Relaxed structures from a DFT study of interstitial O near the interface of amorphous HfO2 on amorphous InGaZn4O7

They can include metastable forms and reference structures, such as a clean host or a free molecule. Learned potentials proposed many of the starting structures, and made any amorphous part.

A periodic cell (Ga11Hf40In11O158Zn44, charge -1, net moment 1 μB), relaxed in r2SCAN:
264
Lattice="11 0 0 0 11 0 0 0 26.5684" pbc="T T T"
O 4.363 8.601 0.115
O 2.93 6.458 0.643
O 10.929 7.114 0.555
In 1.456 2.514 0.843
O 6.755 8.947 0.9
O 9.697 9.492 0.871
Zn 0.135 10.779 1.049
Zn 7.335 7.093 1.1
O 6.161 5.546 1.341
Zn 5.905 1.766 1.41
Zn 2.833 8.355 1.42
O 1.268 4.477 1.467
O 1.833 9.95 1.499
O 5.151 10.955 1.531
In 7.965 10.49 1.588
O 10.847 1.568 2.024
Zn 4.403 6.019 1.956
Zn 3.307 0.044 2.146
Zn 10.151 7.924 2.174
O 7.793 1.416 2.338
O 2.614 1.851 2.466
Zn 5.518 9.12 2.489
O 5.402 3.208 2.58
O 8.888 4.111 2.681
Zn 6.911 4.35 2.705
Ga 9.289 2.347 2.782
O 8.414 7.245 2.779
O 4.207 7.797 2.865
Zn 1.461 5.166 3.212
O 3.444 5.408 3.602
O 7.025 9.93 3.574
Zn 0.979 1.829 3.713
In 3.732 3.202 3.729
O 0.105 6.498 3.652
O 10.244 9.167 3.909
O 3.968 10.586 4.012
In 9.034 5.704 4.12
Zn 5.775 0.224 4.368
O 1.713 3.516 4.436
O 9.957 1.87 4.52
Zn 8.196 8.684 4.459
O 7.084 4.871 4.627
Ga 3.606 7.037 4.6
O 2.177 8.347 4.572
Zn 10.131 10.931 4.728
Ga 0.39 7.949 4.764
O 5.021 2.052 5.03
O 1.254 0.287 5.09
Ga 2.726 10.023 5.171
Zn 6.362 3.349 5.475
O 8.265 7.19 5.669
O 5.044 7.377 5.699
Zn 1.041 4.687 5.91
O 10.04 4.957 5.862
Zn 9.557 3.063 6.108
Zn 6.518 6.136 6.1
O 8.882 10.377 6.105
O 2.377 6.092 6.249
O 6.002 10.83 6.371
Ga 1.171 1.348 6.639
O 0.081 7.93 6.571
O 7.765 2.41 6.727
Zn 4.671 1.286 6.761
Zn 5.352 8.972 6.754
Ga 7.678 0.491 6.94
O 0.459 2.998 6.92
O 5.345 4.501 6.865
O 3.285 9.477 6.883
In 9.454 6.575 7.332
O 2.845 1.114 7.381
Zn 10.2 9.565 7.381
Zn 3.705 5.298 7.467
Zn 1.986 7.668 7.543
O 0.064 0.322 7.699
O 7.616 5.533 7.971
In 6.576 3.656 8.415
O 6.331 8.334 8.354
O 5.231 2.013 8.485
Ga 2.658 10.456 8.467
Zn 0.646 3.884 8.716
O 10.672 5.556 8.729
O 9.386 8.389 8.747
O 7.685 0.266 8.752
O 2.61 4.139 8.846
O 3.478 6.902 8.831
O 1.423 9.106 8.813
Zn 3.314 2.355 9.194
Ga 0.227 0.934 9.443
Zn 4.629 8.346 9.48
Zn 5.733 0.56 9.646
In 6.737 6.459 9.627
O 4.191 10.246 9.584
O 2.034 0.786 9.812
O 10.674 2.609 9.818
In 7.688 9.342 9.809
O 5.345 4.884 9.995
In 10.932 8.949 10.324
Zn 8.263 1.354 10.442
O 7.373 3.121 10.397
In 3.288 5.501 10.429
O 10.087 10.89 10.382
Ga 10.275 5.903 10.467
O 8.426 6.112 10.889
O 6.048 7.997 10.877
O 4.092 2.065 11.011
O 0.531 7.109 11.047
O 6.901 10.989 11.106
Zn 5.576 3.347 11.346
O 8.93 8.858 11.493
In 3.336 10.982 11.524
Zn 8.393 4.269 11.681
O 10.403 4.557 11.743
Zn 10.745 2.638 11.781
O 1.6 9.798 11.889
O 2.296 4.567 12.017
O 3.719 6.897 12.051
Zn 2.076 7.955 12.127
Zn 9.388 10.627 12.249
O 9.067 1.597 12.32
Zn 2.733 2.66 12.368
Zn 8.309 7.387 12.581
Ga 5.153 7.944 12.628
O 4.726 9.753 12.585
O 0.994 1.826 12.967
Zn 6.401 10.762 12.974
O 5.119 3.994 13.119
Zn 0.381 5.552 13.149
O 6.55 6.987 13.426
O 3.673 0.948 13.451
O 8.141 4.074 13.584
Zn 3.444 5.121 13.566
O 1.399 7.165 13.73
Zn 1.047 10.88 13.693
O 6.51 1.598 13.797
O 10.258 9.957 13.815
Ga 8.252 2.255 13.908
O 9.602 6.641 13.866
Zn 6.455 5.049 13.987
O 7.24 9.526 14.243
O 2.923 3.214 14.361
Zn 10.767 8.131 14.393
Zn 4.051 10.236 14.592
Hf 4.776 2.251 14.662
O 10.873 4.3 14.692
O 4.51 8.197 14.669
O 2.124 9.723 14.91
Hf 1.11 2.74 14.96
O 9.199 1.454 15.254
O 3.058 5.765 15.371
Hf 2.527 7.7 15.429
Hf 8.826 10.178 15.382
Hf 9.294 5.35 15.508
Hf 6.518 7.812 15.541
O 0.97 0.925 15.629
O 7.255 5.841 15.632
O 5.019 3.93 15.891
O 4.737 0.652 15.96
O 8.529 8.2 16.102
O 0.636 7.542 16.17
O 8.336 3.783 16.319
O 10.457 9.764 16.464
O 7.694 0.091 16.684
O 1.788 3.402 16.782
Hf 1.382 10.381 16.925
O 5.316 6.582 16.957
O 5.863 9.113 16.95
O 6.491 2.286 17.145
Hf 3.357 4.714 17.092
O 2.868 8.827 17.186
Hf 8.634 1.976 17.302
Hf 6.539 4.593 17.299
O 9.781 5.963 17.362
Hf 5.899 0.22 17.618
Hf 10.246 7.967 17.587
O 2.086 0.8 18.081
Hf 4.507 8.014 18.121
O 10.238 0.909 18.168
O 10.174 3.373 18.238
O 2.96 6.282 18.297
O 4.855 4.231 18.437
Hf 0.943 2.356 18.469
O 7.603 3.313 18.733
O 7.498 5.949 18.743
O 0.376 9.51 18.659
O 8.764 8.773 18.883
O 4.808 9.986 18.915
O 7.627 0.639 18.991
O 2.314 3.841 19.194
Hf 9.156 4.856 19.245
O 5.16 1.562 19.301
O 0.442 7.09 19.349
Hf 9.418 10.679 19.573
O 5.555 7.497 19.81
Hf 1.817 5.728 20.044
Hf 4.181 3.246 20.079
Hf 7.622 7.69 20.16
Hf 1.091 8.805 20.399
O 0.766 1.97 20.465
Hf 4.407 10.998 20.549
Hf 7.239 2.06 20.551
O 10.909 4.717 20.625
O 2.451 10.339 20.56
O 2.74 7.579 20.706
O 8.982 6.444 20.809
O 9.108 1.26 20.868
O 8.591 3.761 20.905
O 5.852 3.526 21.131
O 10.891 10.376 21.067
O 3.393 1.682 21.238
O 3.52 5.008 21.196
O 8.354 9.584 21.286
O 6.222 0.464 21.423
Hf 10.261 2.782 21.556
Hf 4.665 7.405 21.673
Hf 1.653 0.709 21.86
O 4.731 9.455 21.9
O 6.741 7.951 22.09
O 10.911 7.995 22.078
O 1.334 5.917 22.307
Hf 10.153 5.898 22.386
O 5.677 5.923 22.694
Hf 6.648 9.975 22.688
O 7.504 2.368 22.765
Hf 9.877 9.882 22.841
O 10.87 1.175 22.933
O 1.649 3.202 22.882
Hf 6.494 4.104 23.009
O 1.627 9.717 23.003
Hf 2.879 4.644 23.108
O 10.285 3.962 23.216
O 8.242 5.504 23.388
O 3.531 7.314 23.372
Hf 1.498 7.689 23.456
O 8.275 10.877 23.605
O 4.567 3.502 23.656
O 2.385 0.978 23.805
O 8.797 8.284 23.781
Hf 7.085 7.077 24.085
O 5.671 0.575 24.287
Hf 0.498 2.461 24.509
O 10.922 6.715 24.486
O 6.041 8.874 24.483
Hf 7.691 1.507 24.667
O 10.763 9.678 24.739
O 2.417 5.668 24.829
Hf 4.054 1.874 24.864
Zn 9.121 4.161 24.903
O 7.197 3.627 25.013
Hf 1.823 10.415 25.01
O 9.51 2.09 25.069
O 5.584 6.116 25.281
O 2.1 8.396 25.293
Hf 3.883 7.142 25.451
O 2.359 2.923 25.568
Hf 9.828 8.092 25.629
O 3.622 0.029 25.821
O 10.946 4.101 25.758
O 8.176 6.976 25.899
O 0.79 0.877 26.051
Hf 5.527 10.172 26.053
Zn 5.899 4.409 26.291
O 7.23 0.394 26.357
O 5.099 2.613 26.386
Hf 1.062 5.646 26.39

A periodic cell (Ga11Hf40In11O158Zn44, charge -1, net moment 1 μB), relaxed in r2SCAN:
264
Lattice="11 0 0 0 11 0 0 0 26.5684" pbc="T T T"
O 4.364 8.603 0.168
O 10.944 7.111 0.565
O 2.929 6.471 0.679
In 1.458 2.503 0.838
O 6.761 8.949 0.925
O 9.706 9.485 0.884
Zn 7.345 7.091 1.121
Zn 0.144 10.773 1.05
O 6.171 5.536 1.322
Zn 5.909 1.772 1.422
O 1.268 4.462 1.47
Zn 2.847 8.35 1.492
O 1.847 9.949 1.494
O 5.161 10.963 1.537
In 7.981 10.492 1.598
O 10.851 1.563 2.022
Zn 4.426 6.013 1.976
Zn 3.314 0.045 2.154
Zn 10.162 7.924 2.188
O 7.801 1.426 2.321
O 2.625 1.852 2.461
Zn 5.535 9.117 2.526
O 5.398 3.226 2.559
O 8.893 4.115 2.688
Zn 6.916 4.354 2.708
Ga 9.296 2.351 2.784
O 8.423 7.249 2.786
O 4.233 7.784 2.898
Zn 1.475 5.165 3.21
O 3.456 5.397 3.601
O 7.043 9.945 3.584
Zn 0.989 1.834 3.704
In 3.743 3.2 3.731
O 0.12 6.499 3.654
O 10.267 9.168 3.908
O 3.983 10.589 4.009
In 9.037 5.713 4.125
Zn 5.784 0.223 4.388
O 1.724 3.512 4.432
O 9.971 1.875 4.518
Zn 8.221 8.724 4.502
O 7.08 4.891 4.626
Ga 3.603 7.013 4.636
O 2.195 8.358 4.558
Zn 10.168 10.937 4.719
Ga 0.414 7.95 4.765
O 5.049 2.064 5.022
O 1.272 0.295 5.081
Ga 2.742 10.028 5.172
Zn 6.388 3.363 5.497
O 8.282 7.203 5.676
O 5.048 7.372 5.723
Zn 1.053 4.697 5.897
O 10.051 4.965 5.859
Zn 9.576 3.069 6.112
Zn 6.531 6.148 6.112
O 8.893 10.367 6.071
O 2.396 6.099 6.201
O 6.003 10.829 6.384
Ga 1.197 1.369 6.624
O 0.112 7.947 6.574
O 7.783 2.416 6.706
Zn 4.693 1.313 6.759
Zn 5.318 8.954 6.824
Ga 7.696 0.498 6.902
O 0.487 3.02 6.92
O 5.352 4.493 6.885
O 3.287 9.486 6.887
In 9.473 6.59 7.327
O 2.869 1.124 7.358
Zn 10.227 9.589 7.365
Zn 3.728 5.345 7.458
Zn 2.01 7.69 7.557
O 0.067 0.357 7.676
O 7.625 5.55 7.968
O 6.278 8.34 8.417
O 5.235 2.026 8.501
In 6.565 3.687 8.459
Ga 2.688 10.48 8.474
O 7.721 0.281 8.707
Zn 0.667 3.924 8.715
O 10.723 5.613 8.708
O 9.401 8.416 8.729
O 3.495 6.9 8.757
O 1.437 9.148 8.82
O 2.624 4.179 8.892
Zn 3.334 2.393 9.202
Ga 0.254 0.99 9.413
Zn 5.777 0.509 9.546
In 6.762 6.497 9.625
O 4.201 10.256 9.615
Zn 4.585 8.316 9.686
O 2.063 0.837 9.786
O 10.691 2.656 9.806
In 7.726 9.364 9.791
O 5.391 4.92 10.07
In 10.934 9.014 10.305
Zn 8.275 1.373 10.434
O 7.397 3.15 10.409
In 3.34 5.545 10.432
Ga 10.333 5.97 10.449
O 10.111 10.965 10.362
O 8.488 6.134 10.858
O 6.277 8.061 10.946
O 4.059 2.183 11.043
O 0.579 7.182 11.027
O 6.924 10.987 11.027
In 3.371 0.085 11.537
Zn 5.637 3.296 11.451
O 3.791 7.35 11.535
O 9.019 8.944 11.483
Zn 8.51 4.279 11.621
O 10.537 4.606 11.691
Zn 10.728 2.65 11.782
O 1.598 9.942 11.917
Zn 2.098 8.092 12.06
O 2.47 4.756 12.189
Zn 9.455 10.729 12.245
O 9.053 1.668 12.31
Zn 2.771 2.739 12.437
Zn 8.295 7.467 12.479
Ga 5.202 8.02 12.602
O 4.737 9.818 12.606
Zn 6.436 10.783 12.883
O 1.024 1.914 12.968
Zn 0.69 5.512 13.021
O 5.161 4.074 13.224
O 6.433 1.659 13.406
O 6.584 7.023 13.405
O 3.725 1.03 13.468
O 8.308 4.163 13.543
O 1.518 7.216 13.67
Zn 1.086 10.951 13.686
O 9.616 6.774 13.78
O 10.277 10.009 13.831
Ga 8.105 2.328 13.945
Zn 3.521 5.017 13.895
Zn 6.603 5.096 13.88
Zn 10.853 8.188 14.231
O 7.194 9.565 14.223
O 2.956 3.183 14.439
O 0.009 4.401 14.617
O 4.532 8.114 14.579
Zn 4.099 10.36 14.553
Hf 4.928 2.308 14.718
O 2.231 9.803 14.896
Hf 1.126 2.751 14.992
O 9.263 1.43 15.108
Hf 9.381 5.446 15.286
Hf 8.775 10.264 15.309
Hf 2.611 7.761 15.378
Hf 6.519 7.77 15.525
O 0.953 0.91 15.608
O 6.971 2.847 15.59
O 2.926 5.787 15.565
O 7.298 5.804 15.586
O 4.851 0.694 15.982
O 4.785 3.89 16.082
O 0.661 7.904 16.084
O 8.497 8.26 16.076
O 8.612 3.874 16.374
O 7.617 0.264 16.611
O 10.298 9.957 16.554
O 1.738 3.343 16.847
O 5.354 6.579 16.925
O 5.865 9.086 16.948
Hf 1.331 10.309 16.851
Hf 8.716 1.985 17.104
Hf 6.543 4.473 17.199
O 9.891 6.045 17.159
O 2.923 8.761 17.167
Hf 3.275 4.663 17.252
Hf 10.15 8.046 17.454
Hf 5.87 0.029 17.656
O 1.948 0.715 18.084
O 10.212 3.455 18.148
O 10.11 0.981 18.249
Hf 4.499 7.895 18.161
O 7.216 2.703 18.251
Hf 0.874 2.303 18.527
O 4.875 4.221 18.518
O 3.029 6.286 18.486
O 7.589 5.578 18.578
O 0.354 9.417 18.618
O 8.767 8.636 18.91
O 4.727 9.856 18.951
O 7.423 0.166 19.079
Hf 9.415 5.045 19.141
O 5.075 1.47 19.226
O 2.28 3.823 19.237
O 0.357 6.926 19.383
Hf 9.34 10.594 19.551
O 5.643 7.431 19.848
Hf 4.172 3.223 20.105
Hf 1.798 5.681 20.167
Hf 7.157 1.933 20.272
O 8.555 3.595 20.386
Hf 7.643 7.777 20.35
Hf 1.03 8.756 20.378
O 0.58 1.989 20.527
Hf 4.328 10.946 20.544
O 2.369 10.305 20.564
O 10.853 4.686 20.741
O 8.943 1.103 20.828
O 2.671 7.565 20.823
O 8.895 6.387 20.874
O 10.833 10.32 21.048
O 5.879 3.366 21.127
O 3.3 1.65 21.176
O 3.567 4.985 21.234
O 8.328 9.509 21.307
O 6.116 0.512 21.462
Hf 9.944 2.727 21.573
Hf 4.671 7.347 21.686
Hf 1.554 0.709 21.833
O 4.676 9.423 21.9
O 10.903 7.943 22.068
O 6.677 7.993 22.21
O 1.362 5.867 22.35
Hf 10.169 5.882 22.433
O 7.872 2.516 22.711
O 5.754 5.86 22.655
Hf 6.535 10.051 22.764
Hf 9.877 9.857 22.872
O 10.807 1.129 22.954
O 1.723 3.206 22.952
Hf 6.535 4.038 22.968
O 1.542 9.705 23
O 10.283 3.919 23.207
Hf 2.941 4.634 23.173
O 8.273 5.483 23.427
O 3.577 7.235 23.392
Hf 1.543 7.677 23.418
O 4.621 3.449 23.637
O 8.261 10.872 23.575
O 2.36 0.948 23.775
O 8.818 8.257 23.802
Hf 7.088 7.059 24.114
O 5.708 0.558 24.245
Hf 0.515 2.454 24.483
O 10.969 6.723 24.487
O 6.019 8.864 24.544
Hf 7.753 1.496 24.676
O 10.74 9.691 24.779
Hf 4.045 1.852 24.857
Zn 9.128 4.139 24.897
O 2.463 5.64 24.888
O 7.176 3.577 24.983
Hf 1.81 10.408 24.999
O 9.533 2.078 25.137
O 2.139 8.395 25.249
O 5.582 6.1 25.275
Hf 3.893 7.149 25.495
O 2.385 2.89 25.569
Hf 9.844 8.079 25.646
O 10.974 4.096 25.735
O 3.638 0.005 25.78
O 8.183 6.971 25.921
O 0.808 0.872 26.055
Hf 5.535 10.162 26.094
O 7.263 0.379 26.338
Zn 5.896 4.383 26.279
O 5.102 2.577 26.372
Hf 1.075 5.639 26.405

A periodic cell (Ga11Hf40In11O158Zn44), relaxed in r2SCAN:
264
Lattice="11 0 0 0 11 0 0 0 26.5684" pbc="T T T"
O 4.375 8.607 0.116
O 2.943 6.458 0.644
O 10.94 7.117 0.558
In 1.474 2.528 0.841
O 6.76 8.957 0.911
O 9.705 9.498 0.881
Zn 7.343 7.104 1.109
Zn 0.134 10.795 1.05
O 6.171 5.554 1.331
Zn 5.909 1.779 1.421
Zn 2.847 8.359 1.426
O 1.857 9.968 1.417
O 1.286 4.485 1.466
O 5.166 10.966 1.536
In 7.972 10.5 1.592
O 10.854 1.579 2.019
Zn 4.413 6.01 1.963
Zn 3.315 0.05 2.133
Zn 10.155 7.925 2.18
O 7.794 1.429 2.329
O 2.621 1.853 2.463
Zn 5.526 9.127 2.504
O 5.388 3.232 2.563
O 8.889 4.117 2.679
Zn 6.913 4.355 2.703
Ga 9.293 2.354 2.779
O 8.417 7.25 2.785
O 4.214 7.798 2.861
Zn 1.462 5.168 3.216
O 3.445 5.412 3.606
O 7.035 9.938 3.58
Zn 0.981 1.832 3.71
In 3.732 3.206 3.732
O 0.105 6.496 3.652
O 10.255 9.166 3.909
O 3.972 10.578 3.997
In 9.035 5.703 4.123
Zn 5.776 0.229 4.362
O 1.714 3.517 4.435
O 9.958 1.868 4.516
Zn 8.202 8.683 4.463
O 7.081 4.871 4.626
Ga 3.613 7.039 4.595
O 2.181 8.343 4.566
Zn 10.137 10.931 4.721
Ga 0.395 7.943 4.766
O 5.024 2.053 5.023
O 1.263 0.289 5.084
Ga 2.731 10.021 5.162
Zn 6.364 3.35 5.48
O 8.266 7.186 5.675
O 5.047 7.375 5.697
Zn 1.041 4.68 5.913
O 10.042 4.951 5.862
Zn 9.557 3.058 6.105
Zn 6.518 6.133 6.1
O 8.89 10.374 6.1
O 2.376 6.081 6.262
O 6.004 10.834 6.367
Ga 1.176 1.342 6.636
O 0.084 7.92 6.571
O 7.765 2.408 6.727
Zn 5.363 8.974 6.737
Zn 4.669 1.287 6.755
Ga 7.685 0.489 6.927
O 0.457 2.988 6.922
O 5.347 4.493 6.879
O 3.292 9.481 6.874
In 9.46 6.561 7.33
O 2.847 1.12 7.39
Zn 10.199 9.552 7.369
Zn 3.703 5.284 7.479
Zn 1.982 7.643 7.548
O 0.093 0.292 7.699
O 7.625 5.51 7.976
O 6.344 8.326 8.338
In 6.58 3.636 8.42
O 5.231 1.999 8.49
Ga 2.657 10.444 8.453
O 7.7 0.256 8.739
Zn 0.641 3.872 8.717
O 10.681 5.554 8.734
O 9.403 8.373 8.747
O 3.483 6.88 8.842
O 1.448 9.075 8.825
O 2.603 4.132 8.875
Zn 3.316 2.343 9.192
Ga 0.229 0.913 9.44
Zn 4.632 8.336 9.44
Zn 5.749 0.519 9.6
In 6.736 6.435 9.617
O 4.194 10.233 9.574
O 2.035 0.757 9.819
O 10.672 2.587 9.809
In 7.709 9.322 9.786
O 5.341 4.87 10.027
In 10.951 8.927 10.321
Zn 8.256 1.332 10.443
O 7.366 3.099 10.41
In 3.283 5.49 10.449
O 10.095 10.867 10.386
Ga 10.272 5.889 10.47
O 6.038 7.969 10.849
O 8.423 6.093 10.894
O 4.061 2.084 11.023
O 0.527 7.087 11.082
O 6.897 10.947 11.076
Zn 5.567 3.328 11.364
O 8.937 8.845 11.491
In 3.324 10.954 11.502
Zn 8.402 4.239 11.67
O 10.401 4.531 11.734
Zn 10.734 2.607 11.77
O 1.578 9.767 11.904
O 2.266 4.58 12.067
O 3.702 6.859 12.096
Zn 2.058 7.928 12.185
Zn 9.392 10.605 12.248
O 9.064 1.575 12.32
Zn 2.704 2.652 12.35
Zn 8.333 7.369 12.563
Ga 5.16 7.908 12.569
O 4.703 9.697 12.569
O 0.994 1.791 12.947
Zn 6.38 10.725 12.926
Zn 0.489 5.476 13.095
O 5.139 3.983 13.169
O 3.709 0.893 13.415
O 6.562 7.014 13.412
O 8.168 4.066 13.594
Zn 3.442 5.079 13.626
O 6.522 1.564 13.713
Zn 1.026 10.841 13.677
O 1.384 7.111 13.794
Ga 8.254 2.238 13.913
Zn 6.499 5.083 13.93
O 9.577 6.649 13.894
O 10.191 9.961 13.877
O 2.929 3.156 14.35
O 7.196 9.563 14.273
Zn 10.742 8.124 14.399
Hf 4.786 2.164 14.607
Zn 4.035 10.186 14.562
O 10.921 4.277 14.655
O 4.509 8.167 14.714
Hf 1.108 2.678 14.95
O 2.128 9.675 14.863
O 9.314 1.524 15.243
Hf 9.312 5.277 15.436
Hf 2.561 7.694 15.437
Hf 8.757 10.316 15.393
O 3.071 5.725 15.466
Hf 6.533 7.854 15.515
O 1.003 0.848 15.585
O 7.265 5.87 15.601
O 4.645 0.561 15.938
O 4.919 4.004 15.9
O 8.48 8.318 16.135
O 0.651 7.845 16.22
O 5.841 2.917 16.344
O 8.318 3.79 16.346
O 7.479 0.49 16.488
O 10.292 9.935 16.576
O 1.766 3.34 16.78
Hf 1.331 10.304 16.885
O 5.401 6.632 17.005
O 5.893 9.16 16.969
Hf 3.252 4.711 17.238
O 9.805 6.018 17.238
O 2.911 8.823 17.184
Hf 8.704 2.039 17.359
Hf 6.597 4.803 17.362
Hf 5.789 0.164 17.565
Hf 10.133 8.022 17.552
O 2.039 0.726 18.054
O 10.252 0.997 18.203
O 10.23 3.445 18.24
Hf 4.515 8.014 18.155
O 4.867 4.269 18.418
O 2.968 6.33 18.36
Hf 0.958 2.314 18.476
O 7.589 3.31 18.647
O 7.563 5.99 18.739
O 0.309 9.519 18.683
O 7.658 0.665 18.884
O 8.716 8.808 18.893
O 4.792 9.955 18.931
O 5.133 1.563 19.169
O 2.326 3.878 19.153
Hf 9.192 4.859 19.274
O 0.434 7.083 19.38
Hf 9.438 10.678 19.581
O 5.59 7.506 19.839
Hf 4.202 3.265 20.073
Hf 1.791 5.743 20.111
Hf 7.644 7.757 20.246
Hf 1.082 8.812 20.403
Hf 4.401 0.019 20.53
O 0.783 1.989 20.478
Hf 7.269 2.081 20.488
O 2.45 10.353 20.57
O 10.912 4.724 20.655
O 9.115 1.276 20.839
O 8.978 6.462 20.848
O 2.734 7.59 20.758
O 8.603 3.765 20.882
O 5.876 3.525 21.096
O 10.899 10.392 21.083
O 3.41 1.706 21.208
O 3.512 4.966 21.208
O 8.368 9.607 21.275
O 6.232 0.494 21.354
Hf 10.27 2.793 21.575
Hf 4.678 7.447 21.696
Hf 1.66 0.72 21.879
O 4.722 9.507 21.903
O 6.737 8.026 22.137
O 10.935 8.006 22.083
O 1.351 5.911 22.321
Hf 10.15 5.928 22.437
O 5.713 5.943 22.649
O 7.525 2.385 22.747
Hf 6.619 10.057 22.716
O 10.87 1.18 22.938
O 1.639 3.178 22.871
Hf 9.898 9.89 22.868
Hf 6.514 4.116 22.998
O 1.627 9.73 23.026
Hf 2.875 4.613 23.122
O 10.286 3.976 23.227
O 8.252 5.519 23.402
O 3.567 7.345 23.394
Hf 1.532 7.697 23.456
O 4.588 3.503 23.638
O 8.291 10.893 23.6
O 2.403 0.974 23.811
O 8.84 8.277 23.775
Hf 7.1 7.105 24.092
O 5.696 0.569 24.238
Hf 0.504 2.458 24.522
O 10.94 6.724 24.483
O 6.062 8.898 24.498
Hf 7.703 1.526 24.668
O 2.432 5.675 24.821
O 10.767 9.706 24.766
Hf 4.071 1.879 24.86
Zn 9.136 4.168 24.921
O 7.211 3.639 24.999
Hf 1.844 10.416 25.04
O 9.52 2.097 25.08
O 5.601 6.117 25.258
O 2.105 8.391 25.3
Hf 3.901 7.141 25.463
O 2.386 2.937 25.552
Hf 9.848 8.104 25.642
O 3.655 0.044 25.815
O 10.967 4.104 25.761
O 8.184 7.008 25.905
O 0.809 0.899 26.053
Hf 5.546 10.174 26.066
O 7.246 0.396 26.342
Zn 5.92 4.416 26.287
O 5.138 2.606 26.365
Hf 1.081 5.656 26.393
